Relaxed structures from a DFT study of one Mg atom on free-standing pristine monolayer h-BN

They can include metastable forms and reference structures, such as a clean host or a free molecule. Learned potentials proposed many of the starting structures, and made any amorphous part.

A slab (B36MgN36), relaxed in r2SCAN+rVV10:
73
Lattice="14.9964 0 0 -7.4982 12.9873 0 0 0 14" pbc="T T F"
N 1.246 0.719 5.2
N 3.745 0.719 5.228
N 6.245 0.719 5.242
N 8.744 0.719 5.242
N 11.244 0.719 5.23
N 13.743 0.719 5.204
B -0.004 1.441 5.205
B 2.497 1.44 5.217
B 4.995 1.44 5.236
B 7.495 1.44 5.241
B 9.994 1.44 5.236
B 12.493 1.44 5.22
N -0.004 2.883 5.216
N 2.496 2.883 5.226
N 4.995 2.883 5.236
N 7.495 2.883 5.238
N 9.994 2.883 5.233
N 12.493 2.883 5.224
B -1.254 3.605 5.225
B 1.246 3.605 5.226
B 3.746 3.605 5.234
B 6.245 3.605 5.237
B 8.744 3.605 5.235
B 11.243 3.605 5.231
N -1.253 5.048 5.234
N 1.246 5.048 5.237
N 3.745 5.048 5.239
N 6.245 5.048 5.237
N 8.744 5.048 5.234
N 11.244 5.048 5.233
B -2.503 5.769 5.236
B -0.004 5.769 5.239
B 2.496 5.769 5.242
B 4.995 5.769 5.24
B 7.495 5.769 5.236
B 9.994 5.769 5.234
N -2.503 7.212 5.241
N -0.004 7.212 5.246
N 2.496 7.212 5.247
N 4.995 7.212 5.241
N 7.495 7.212 5.235
N 9.994 7.212 5.235
B -3.753 7.934 5.238
B -1.253 7.934 5.245
B 1.246 7.934 5.249
B 3.745 7.934 5.245
B 6.245 7.933 5.237
B 8.744 7.933 5.233
N -3.753 9.377 5.238
N -1.253 9.377 5.248
N 3.746 9.377 5.245
N 6.245 9.377 5.232
N 8.744 9.377 5.228
B -5.003 10.098 5.229
B -2.503 10.098 5.243
B 2.496 10.098 5.248
B 4.995 10.098 5.235
B 7.495 10.097 5.223
N -5.003 11.541 5.221
N -2.503 11.541 5.241
N -0.004 11.541 5.249
N 2.496 11.541 5.245
N 4.995 11.541 5.227
N 7.495 11.541 5.209
B -6.252 12.262 5.208
B -3.753 12.263 5.23
B -1.253 12.263 5.245
B 1.246 12.263 5.246
B 3.745 12.263 5.235
B 6.244 12.262 5.212
N 1.246 9.377 5.251
B -0.004 10.098 5.25
Mg 0.144 0.233 8.8

A slab (B36MgN36), relaxed in r2SCAN+rVV10:
73
Lattice="14.9964 0 0 -7.4982 12.9873 0 0 0 14" pbc="T T F"
N 1.241 0.711 5.194
N 3.74 0.711 5.226
N 6.24 0.711 5.249
N 11.238 0.711 5.234
N 13.738 0.711 5.206
B -0.009 1.433 5.204
B 2.491 1.433 5.215
B 4.99 1.432 5.241
B 9.989 1.432 5.245
B 12.488 1.432 5.224
N -0.009 2.875 5.218
N 2.491 2.875 5.226
N 4.99 2.875 5.245
N 9.989 2.875 5.249
N 12.488 2.875 5.232
B -1.259 3.597 5.23
B 1.241 3.597 5.227
B 3.74 3.597 5.24
B 11.238 3.597 5.244
N -1.259 5.04 5.24
N 1.241 5.04 5.237
N 3.74 5.04 5.246
N 11.238 5.04 5.249
B -2.508 5.761 5.247
B -0.009 5.761 5.242
B 2.491 5.761 5.244
N -2.508 7.204 5.25
N -0.009 7.204 5.248
N 2.491 7.204 5.248
N 4.99 7.204 5.248
N 7.489 7.204 5.248
N 9.989 7.204 5.249
B -3.758 7.926 5.247
B -1.259 7.926 5.25
B 1.241 7.926 5.249
B 3.74 7.926 5.246
B 6.24 7.926 5.242
B 8.739 7.926 5.242
N -3.758 9.369 5.24
N 3.74 9.369 5.242
N 6.24 9.369 5.228
N 8.739 9.369 5.227
B -5.008 10.09 5.225
B -2.508 10.09 5.244
B 2.491 10.09 5.246
B 4.99 10.09 5.23
B 7.489 10.089 5.214
N -5.008 11.533 5.21
N -2.508 11.533 5.24
N 2.491 11.533 5.244
N 4.99 11.533 5.22
N 7.489 11.533 5.19
B -6.257 12.255 5.195
B -3.758 12.255 5.225
B -1.259 12.255 5.248
B 1.241 12.255 5.25
B 3.74 12.255 5.233
B 6.239 12.255 5.203
N 8.739 0.711 5.251
B 7.489 1.432 5.253
N 7.489 2.875 5.255
B 6.24 3.597 5.253
B 8.739 3.597 5.255
N 6.24 5.04 5.254
N 8.739 5.04 5.256
B 4.99 5.761 5.25
B 7.489 5.761 5.254
B 9.989 5.761 5.253
N -1.259 9.369 5.25
N 1.241 9.369 5.251
B -0.009 10.09 5.252
N -0.009 11.533 5.252
Mg -6.945 12.387 8.81

A slab (B36MgN36), relaxed in r2SCAN+rVV10:
73
Lattice="14.9964 0 0 -7.4982 12.9873 0 0 0 14" pbc="T T F"
N 1.229 0.715 5.197
N 3.729 0.715 5.225
N 13.726 0.715 5.229
B -0.021 1.436 5.209
B 2.48 1.436 5.204
B 4.979 1.436 5.241
B 12.476 1.436 5.248
N -0.02 2.879 5.208
N 2.479 2.879 5.2
N 4.979 2.879 5.233
N 12.477 2.879 5.245
B -1.271 3.601 5.232
B 1.229 3.601 5.209
B 3.729 3.601 5.22
B 6.228 3.601 5.244
N -1.27 5.044 5.243
N 1.229 5.044 5.228
N 3.729 5.044 5.229
N 6.228 5.044 5.239
N 8.728 5.044 5.25
B -0.02 5.766 5.245
B 2.479 5.766 5.237
B 4.979 5.765 5.237
B 7.478 5.765 5.243
N 4.978 7.208 5.245
N 7.478 7.208 5.241
N 9.977 7.208 5.249
B 6.228 7.93 5.244
B 8.728 7.93 5.243
N 6.228 9.373 5.246
N 8.728 9.373 5.239
B -5.019 10.094 5.243
B 7.478 10.094 5.238
N -5.019 11.537 5.232
N 7.478 11.537 5.229
B -6.269 12.258 5.218
B -3.769 12.259 5.241
B 6.228 12.259 5.239
N 6.228 0.715 5.265
N 8.728 0.715 5.283
N 11.227 0.715 5.268
B 7.478 1.436 5.27
B 9.977 1.436 5.273
N 7.478 2.879 5.259
N 9.977 2.879 5.264
B 8.728 3.601 5.258
B 11.227 3.601 5.255
N 11.227 5.044 5.253
B -2.52 5.765 5.253
B 9.977 5.765 5.251
N -2.52 7.208 5.261
N -0.02 7.208 5.264
N 2.479 7.208 5.256
B -3.77 7.93 5.256
B -1.27 7.93 5.27
B 1.229 7.93 5.269
B 3.729 7.93 5.257
N -3.77 9.373 5.257
N -1.27 9.373 5.28
N 1.229 9.373 5.285
N 3.729 9.373 5.269
B -2.52 10.094 5.268
B -0.02 10.094 5.287
B 2.479 10.094 5.282
B 4.979 10.094 5.258
N -2.52 11.538 5.264
N -0.021 11.538 5.29
N 2.479 11.537 5.287
N 4.979 11.538 5.259
B -1.27 12.259 5.275
B 1.229 12.259 5.289
B 3.729 12.259 5.272
Mg 1.369 1.938 8.802

A slab (B36MgN36), relaxed in r2SCAN+rVV10:
73
Lattice="14.9964 0 0 -7.4982 12.9873 0 0 0 14" pbc="T T F"
N 1.235 0.724 5.183
N 3.735 0.724 5.207
N 6.234 0.724 5.237
N 11.233 0.724 5.245
N 13.732 0.724 5.219
B -0.015 1.446 5.212
B 2.486 1.446 5.205
B 4.985 1.446 5.233
B 12.482 1.446 5.243
N -0.014 2.889 5.242
N 2.485 2.889 5.235
N -3.764 9.382 5.247
N 6.234 9.382 5.249
N 8.734 9.382 5.241
B -5.013 10.103 5.23
B -2.514 10.104 5.241
B 4.984 10.104 5.246
B 7.484 10.103 5.232
N -5.013 11.547 5.205
N -2.514 11.547 5.224
N -0.014 11.547 5.24
N 2.485 11.547 5.243
N 4.985 11.547 5.23
N 7.484 11.547 5.208
B -6.263 12.267 5.195
B -3.763 12.268 5.21
B -1.264 12.268 5.232
B 1.235 12.268 5.244
B 3.735 12.268 5.238
B 6.234 12.268 5.217
N 8.734 0.724 5.25
B 7.484 1.446 5.253
B 9.983 1.446 5.258
N 4.985 2.889 5.255
N 7.484 2.889 5.272
N 9.983 2.889 5.276
N 12.483 2.889 5.264
B -1.264 3.61 5.266
B 1.235 3.611 5.253
B 3.735 3.61 5.259
B 6.234 3.61 5.274
B 8.734 3.61 5.282
B 11.233 3.61 5.28
N -1.264 5.053 5.286
N 1.235 5.053 5.28
N 3.735 5.053 5.282
N 6.234 5.053 5.288
N 8.734 5.053 5.293
N 11.233 5.053 5.292
B -2.514 5.775 5.29
B -0.014 5.775 5.286
B 2.485 5.775 5.284
B 4.985 5.775 5.287
B 7.484 5.775 5.29
B 9.983 5.775 5.291
N -2.514 7.218 5.284
N -0.014 7.218 5.286
N 2.485 7.218 5.285
N 4.985 7.218 5.283
N 7.484 7.218 5.281
N 9.983 7.218 5.281
B -3.764 7.939 5.271
B -1.264 7.939 5.276
B 1.235 7.939 5.279
B 3.735 7.939 5.277
B 6.234 7.939 5.272
B 8.734 7.939 5.268
N -1.264 9.382 5.257
N 1.235 9.382 5.263
N 3.735 9.382 5.26
B -0.014 10.104 5.253
B 2.485 10.104 5.255
Mg 1.564 0.9 8.817
